Relaxed structures: Fm-3m Au(100) on P4/nmm PbClF(001)

2 cells of Au(100) on 1 of PbClF(001), with [010] along [100]; the film is strained by −0.6% and −0.6% in the plane and +0.9% along its normal. The learned potential PET-MAD placed the film on the substrate, for up to three pairs of terminations. DFT then relaxed up to 6 Å on each side of the interface, with the rest of the substrate held and the rest of the film rigid, and the same atoms of each slab alone.

The interface (12 Au, 6 Cl, 6 F and 6 Pb atoms), relaxed in r2SCAN+rVV10:
30
Lattice="4.0876 0 0 0 4.0876 0 0 0 46.08" pbc="T T F"
Cl 2.05 0.005 6.787
Pb 4.081 2.035 7.872
F 0.001 0.006 9.369
F 2.046 2.047 9.365
Pb 2.044 0.002 10.851
Cl 0 2.044 11.918
Cl 2.044 0 14.059
Pb 0 2.044 15.104
F 0 0 16.585
F 2.044 2.044 16.585
Pb 2.044 0 18.067
Cl 0 2.044 19.112
Cl 2.044 0 21.253
Pb 4.081 2.038 22.294
F 2.034 2.043 23.77
F 4.077 4.078 23.769
Pb 2.031 4.084 25.257
Cl 4.069 2.036 26.177
Au 1.783 3.9 28.93
Au 3.811 1.845 28.961
Au 1.776 1.853 31.005
Au 3.823 3.894 31.004
Au 3.819 1.849 33.069
Au 1.774 3.892 33.095
Au 1.773 1.848 35.151
Au 3.817 3.891 35.151
Au 3.809 1.838 37.24
Au 1.765 3.882 37.24
Au 1.766 1.838 39.301
Au 3.81 3.882 39.301

The slab of P4/nmm PbClF(001) alone (6 Cl, 6 F and 6 Pb atoms), relaxed in r2SCAN+rVV10:
18
Lattice="4.0876 0 0 0 4.0876 0 0 0 33.6" pbc="T T F"
Cl 2.05 0.005 7.003
Pb 4.081 2.035 8.088
F 0.001 0.006 9.585
F 2.046 2.047 9.581
Pb 2.044 0.002 11.067
Cl 0 2.044 12.134
Cl 2.044 0 14.275
Pb 0 2.044 15.32
F 0 0 16.801
F 2.044 2.044 16.801
Pb 2.044 0 18.283
Cl 0 2.044 19.328
Cl 2.044 0 21.469
Pb 4.086 2.043 22.523
F 4.085 0.001 24.002
F 2.043 2.044 24.002
Pb 2.044 4.086 25.478
Cl 4.084 2.045 26.557

The strained slab of Fm-3m Au(100) alone (12 Au atoms), relaxed in r2SCAN+rVV10:
12
Lattice="4.0876 0 0 0 4.0876 0 0 0 24" pbc="T T F"
Au 3.807 1.841 6.81
Au 1.763 3.884 6.81
Au 1.761 1.841 8.871
Au 3.805 3.884 8.871
Au 3.805 1.841 10.959
Au 1.761 3.885 10.959
Au 1.764 1.842 13.04
Au 3.808 3.886 13.04
Au 3.8 1.833 15.129
Au 1.756 3.876 15.129
Au 1.757 1.833 17.19
Au 3.801 3.877 17.19
